Relaxed surfaces of Ba3MgTa2O9 (P-3m1)

Miller indices refer to the conventional cell with roughly a = 5.8 Å, c = 7.1 Å. A slab's termination, or an adsorbate's site, needn't be the most stable one. Unless it was free, the lattice is the bulk crystal's, which may come from another functional.

A (01-11) slab (9 Ba, 3 Mg, 27 O and 6 Ta atoms), relaxed in r2SCAN+rVV10 with the first 15 atoms held:
45
Lattice="5.7604 0 0 -2.8802 8.6599 0 0 0 26.1094" pbc="T T F"
O 1.399 1.485 12.007
O 4.362 1.485 12.007
O 1.44 4.311 12.02
O 4.32 4.311 12.02
Ta 2.88 5.815 11.978
O -1.482 7.137 12.034
O 1.482 7.137 12.034
Mg 0 8.641 12.02
Ta 0 2.807 12.063
O 0 2.88 13.987
Ba 2.88 8.653 14.046
Ba 2.88 2.842 14.072
Ba 0 5.748 14.059
O 2.88 5.748 14.059
O 0 8.615 14.132
O 1.432 1.449 7.914
O 4.329 1.449 7.914
Ta 0 2.921 8.05
O -1.372 4.226 7.954
O 1.372 4.226 7.954
Mg 2.88 5.765 7.978
O -1.379 7.31 7.964
O 1.379 7.31 7.964
Ta 0 8.618 8.067
O 2.88 0.042 9.922
Ba 2.88 2.91 9.899
Ba 0 5.797 9.864
Ba 2.88 8.588 9.905
O 0 2.866 9.952
O 2.88 5.729 10.047
Ta 2.88 0.011 16.104
O 1.478 1.36 16.121
O 4.283 1.36 16.121
Mg 0 2.87 16.139
O 1.483 4.37 16.103
O 4.277 4.37 16.103
O -1.451 7.181 16.104
O 1.451 7.181 16.104
Ta 2.88 5.717 16.16
Ba 2.88 2.841 18.024
Ba 0 0.183 18.067
Ba 0 5.57 18.069
O 2.88 5.75 18.088
O 0 8.592 18.08
O 0 2.874 18.241

A (01-11) slab (15 Ba, 5 Mg, 45 O and 10 Ta atoms), relaxed in r2SCAN+rVV10 with the first 30 atoms held:
75
Lattice="5.7604 0 0 -2.8802 8.6599 0 0 0 34.2649" pbc="T T F"
O 0 2.88 13.987
Ba 2.88 8.653 14.046
Ba 2.88 2.842 14.072
Ba 0 5.748 14.059
O 2.88 5.748 14.059
O 0 8.615 14.132
Ta 2.88 0.028 16.056
O 1.482 1.35 16.112
O 4.279 1.35 16.112
Mg 0 2.855 16.098
O 1.482 4.359 16.085
O 4.279 4.359 16.085
Ta 2.88 5.681 16.141
O -1.44 7.184 16.098
O 1.44 7.184 16.098
Ba 2.88 2.867 18.124
O 2.88 5.754 18.065
O 0 8.621 18.137
Ba 2.88 8.621 18.137
O 0 2.829 18.209
Ba 0 5.716 18.15
Ta 0 2.902 20.133
O 1.44 1.398 20.176
O 4.32 1.398 20.176
O -1.399 4.224 20.189
O 1.399 4.224 20.189
Mg 2.88 5.728 20.176
O -1.399 7.232 20.162
O 1.399 7.232 20.162
Ta 0 8.554 20.219
O 1.432 1.448 7.921
O 4.329 1.448 7.921
O -1.373 4.228 7.962
O 1.373 4.228 7.962
Mg 2.88 5.766 7.979
O -1.379 7.31 7.971
O 1.379 7.31 7.971
Ta 0 2.922 8.061
Ta 0 8.619 8.076
O 2.88 0.043 9.932
Ba 2.88 2.907 9.904
Ba 0 5.793 9.86
Ba 2.88 8.602 9.904
O 0 2.862 9.958
O 2.88 5.733 10.047
O 1.395 1.496 12.006
O 4.365 1.496 12.006
O 1.434 4.307 12.014
O 4.326 4.307 12.014
Ta 2.88 5.823 11.968
O -1.483 7.139 12.032
O 1.483 7.139 12.032
Mg 0 8.646 12.034
Ta 0 2.813 12.097
O 0 8.634 22.142
O 0 2.834 22.214
Ba 2.88 2.851 22.19
Ba 0 5.746 22.187
Ba 2.88 8.575 22.218
O 2.88 5.69 22.292
O 1.397 1.458 24.25
O 4.364 1.458 24.25
Ta 0 2.802 24.312
O 1.428 4.268 24.259
O 4.332 4.268 24.259
Ta 2.88 5.755 24.264
O -1.479 7.107 24.268
O 1.479 7.107 24.268
Mg 0 8.619 24.283
Ba 2.88 2.65 26.217
O 0 2.83 26.24
O 2.88 5.684 26.236
Ba 0 5.933 26.215
Ba 2.88 8.591 26.171
O 0 8.622 26.387
